Relaxed crystal structures

BaAgSn (P63/mmc), relaxed in r2SCAN:
{"group": "P6_3/mmc", "cell": {"a": 4.784, "c": 9.959}, "sites": [["Ba", "2a", 0, 0, 0], ["Ag", "2c", "1/3", "2/3", 0.25], ["Sn", "2d", "1/3", "2/3", 0.75]]}

BaAgSn (P63/mmc), no spin, relaxed in r2SCAN:
{"group": "P6_3/mmc", "cell": {"a": 4.769, "c": 10.038}, "sites": [["Ba", "2a", 0, 0, 0], ["Ag", "2c", "1/3", "2/3", 0.25], ["Sn", "2d", "1/3", "2/3", 0.75]]}

BaAgSn (P-6m2), relaxed in r2SCAN:
{"group": "P-6m2", "cell": {"a": 5.077, "c": 8.316}, "sites": [["Ba", "1a", 0, 0, 0], ["Ba", "1b", 0, 0, 0.5], ["Ag", "2h", "1/3", "2/3", 0.2454], ["Sn", "2i", "2/3", "1/3", 0.223]]}

BaAgPb (P-6m2), relaxed in r2SCAN:
{"group": "P-6m2", "cell": {"a": 5.176, "c": 8.261}, "sites": [["Ba", "1a", 0, 0, 0], ["Ba", "1b", 0, 0, 0.5], ["Ag", "2h", "1/3", "2/3", 0.2463], ["Pb", "2i", "2/3", "1/3", 0.2246]]}

SrAgSi (P-6m2), relaxed in r2SCAN:
{"group": "P-6m2", "cell": {"a": 4.376, "c": 4.541}, "sites": [["Sr", "1b", 0, 0, 0.5], ["Ag", "1c", "1/3", "2/3", 0], ["Si", "1e", "2/3", "1/3", 0]]}

SrAgGe (R32), relaxed in r2SCAN:
{"group": "R32", "cell": {"a": 7.996, "c": 12.028}, "sites": [["Sr", "9d", 0.3584, 0, 0], ["Ag", "9e", 0.6605, 0, 0.5], ["Ge", "3b", 0, 0, 0.5], ["Ge", "6c", 0, 0, 0.1187]]}

BaAgGe (R32), relaxed in r2SCAN:
{"group": "R32", "cell": {"a": 8.195, "c": 12.824}, "sites": [["Ba", "9d", 0.3646, 0, 0], ["Ag", "9e", 0.6581, 0, 0.5], ["Ge", "3b", 0, 0, 0.5], ["Ge", "6c", 0, 0, 0.1133]]}

SrAgGe (P63/mmc), no spin, relaxed in r2SCAN:
{"group": "P6_3/mmc", "cell": {"a": 4.454, "c": 9.055}, "sites": [["Sr", "2a", 0, 0, 0], ["Ag", "2c", "1/3", "2/3", 0.25], ["Ge", "2d", "1/3", "2/3", 0.75]]}

BaAgPb (P63/mmc), relaxed in r2SCAN:
{"group": "P6_3/mmc", "cell": {"a": 4.995, "c": 9.306}, "sites": [["Ba", "2a", 0, 0, 0], ["Ag", "2c", "1/3", "2/3", 0.25], ["Pb", "2d", "1/3", "2/3", 0.75]]}
